Relaxed crystal structures

ScN (Fm-3m), relaxed in r2SCANh:
{"group": "Fm-3m", "cell": {"a": 4.493}, "sites": [["Sc", "4a", 0, 0, 0], ["N", "4b", 0.5, 0.5, 0.5]]}

NaAu (Fm-3m), relaxed in r2SCANh:
{"group": "Fm-3m", "cell": {"a": 5.93}, "sites": [["Na", "4a", 0, 0, 0], ["Au", "4b", 0.5, 0.5, 0.5]]}

SrTe (Fm-3m), relaxed in r2SCANh:
{"group": "Fm-3m", "cell": {"a": 6.706}, "sites": [["Sr", "4a", 0, 0, 0], ["Te", "4b", 0.5, 0.5, 0.5]]}

AcN (Fm-3m), relaxed in r2SCANh:
{"group": "Fm-3m", "cell": {"a": 5.529}, "sites": [["Ac", "4a", 0, 0, 0], ["N", "4b", 0.5, 0.5, 0.5]]}

AlN (Fm-3m), relaxed in r2SCANh:
{"group": "Fm-3m", "cell": {"a": 4.028}, "sites": [["Al", "4a", 0, 0, 0], ["N", "4b", 0.5, 0.5, 0.5]]}
